Relaxed structures: Al0.1875Ga0.8125N/In0.1875Al0.4375Ga0.375N on Al0.1875Ga0.8125N(10−10)

Each layer is strained to the substrate's lattice, and an alloy is one quasirandom cell.

Bulk In0.1875Al0.4375Ga0.375N, strained in its (10-10) plane (7 Al, 6 Ga, 3 In and 16 N atoms), relaxed in r2SCAN+rVV10:
32
Lattice="10.284 0 0 0 6.334 0 0 -3.167 5.6165" pbc="T T T"
N 5.708 1.687 0.824
N 5.953 4.667 0.834
N 0.662 1.591 0.9
Ga 3.761 1.596 0.936
Al 9.05 1.589 0.912
Al 9.006 4.735 0.941
In 3.855 4.735 0.965
N 0.606 4.738 1.067
N 8.579 0.013 1.835
N 8.425 3.141 1.831
Al 1.197 0.001 1.887
In 6.472 0.049 1.886
Ga 6.474 3.146 1.855
Al 1.206 3.16 1.892
N 3.1 0.09 1.953
N 3.084 3.073 1.967
N 0.635 -0.135 3.676
Ga 3.845 -0.018 3.746
Ga 3.888 3.181 3.725
Ga 8.949 3.19 3.736
N 0.591 3.306 3.663
Ga 9 -0.031 3.753
N 5.875 3.175 3.756
N 5.805 -0.004 3.874
N 3.327 1.594 4.583
Al 1.251 -1.59 4.667
N 3.154 -1.597 4.683
Al 6.41 -1.573 4.697
In 1.238 1.596 4.676
Al 6.463 1.574 4.672
N 8.382 1.577 4.72
N 8.31 -1.584 4.754

A superlattice of the two layers (20 Al, 38 Ga, 6 In and 64 N atoms), relaxed in r2SCAN:
128
Lattice="10.284 0 0 0 6.334 0 0 0 22.1979" pbc="T T T"
N 5.771 1.567 0.845
N 0.702 1.583 0.871
Ga 3.81 1.581 0.894
Ga 9.011 1.583 0.862
Ga 8.967 4.746 0.906
N 5.829 4.76 0.875
Ga 3.878 4.748 0.958
N 0.622 4.745 1.093
Al 1.258 0.014 1.84
N 3.154 0 1.818
Ga 6.422 0.012 1.806
N 8.365 0.016 1.808
Al 1.272 3.148 1.841
Ga 6.406 3.15 1.796
N 8.351 3.146 1.809
N 3.178 3.162 1.863
N 0.665 0.014 3.63
Ga 3.834 0.001 3.639
N 5.784 0.001 3.631
Ga 8.999 0.003 3.646
N 0.659 3.15 3.625
Al 3.831 3.164 3.638
N 5.728 3.164 3.624
Ga 8.998 3.161 3.643
N 3.234 1.617 4.529
N 3.233 4.715 4.534
Ga 6.407 4.744 4.548
Ga 1.284 1.585 4.583
Ga 6.408 1.588 4.551
N 8.36 1.584 4.574
Ga 1.279 4.747 4.562
N 8.365 4.747 4.569
N 0.681 1.58 6.439
Ga 3.83 1.584 6.372
N 5.779 1.581 6.382
Ga 9.006 1.58 6.409
N 0.689 4.755 6.437
Ga 3.819 4.753 6.391
N 5.774 4.754 6.383
Ga 9.01 4.753 6.411
Al 1.28 0.006 7.312
N 3.18 0.017 7.32
Ga 6.407 0.001 7.313
N 8.354 0 7.337
Al 1.266 3.162 7.306
N 3.154 3.155 7.276
Ga 6.421 3.167 7.284
N 8.367 3.166 7.329
N 0.651 0.019 9.095
Al 3.831 0.016 9.094
N 5.738 0.002 9.149
N 0.657 3.149 9.094
Ga 3.838 3.149 9.09
N 5.792 3.167 9.104
Ga 8.997 0.011 9.174
Ga 8.997 3.155 9.171
N 3.178 4.785 9.863
N 3.232 1.547 10.046
Ga 6.458 4.739 10.022
Ga 1.247 4.752 10.016
Ga 1.278 1.583 10.075
Ga 6.407 1.599 10.059
N 8.414 4.751 10.127
N 8.375 1.582 10.155
N 5.89 4.651 11.843
N 0.657 1.596 11.949
Ga 3.783 1.599 11.93
Al 9.056 1.592 11.93
N 5.719 1.698 11.863
N 0.68 4.743 11.898
In 3.794 4.742 11.866
Al 9.056 4.737 11.916
Al 1.226 3.182 12.846
N 8.439 3.161 12.816
Al 1.219 6.325 12.84
N 8.592 6.331 12.818
In 6.478 0.025 12.863
N 3.114 0.087 12.927
N 3.096 3.086 12.936
Ga 6.48 3.161 12.858
N 0.603 3.325 14.616
N 0.645 6.189 14.629
Ga 3.898 3.188 14.697
Ga 8.96 3.197 14.712
Ga 3.858 6.318 14.721
Ga 9.007 6.3 14.728
N 5.883 3.178 14.75
N 5.817 6.33 14.859
In 1.245 1.6 15.621
N 3.336 1.599 15.563
Al 1.265 4.748 15.636
Al 6.469 1.577 15.655
N 8.393 1.579 15.686
N 3.165 4.74 15.663
Al 6.418 4.762 15.681
N 8.317 4.752 15.721
N 5.951 1.506 17.433
N 5.718 4.845 17.423
Al 9.017 1.569 17.515
N 0.668 4.757 17.479
Ga 3.773 4.761 17.53
Al 9.054 4.756 17.484
N 0.623 1.573 17.644
In 3.851 1.569 17.573
N 8.582 3.181 18.395
Ga 6.476 6.313 18.439
N 8.432 6.308 18.389
Al 1.205 3.174 18.469
In 6.474 3.212 18.501
Al 1.213 6.322 18.472
N 3.108 3.27 18.568
N 3.089 6.226 18.577
N 0.599 0.12 20.245
N 5.858 0.001 20.326
Ga 8.952 0.01 20.282
N 0.641 3.049 20.262
Ga 9 3.147 20.303
Ga 3.883 6.329 20.341
Ga 3.843 3.167 20.368
N 5.793 3.157 20.494
Al 1.259 1.575 21.224
N 8.295 1.582 21.233
N 8.327 4.744 21.232
N 3.158 1.57 21.25
Al 6.407 1.567 21.27
In 1.275 4.764 21.283
N 3.375 4.76 21.315
Al 6.407 4.758 21.279
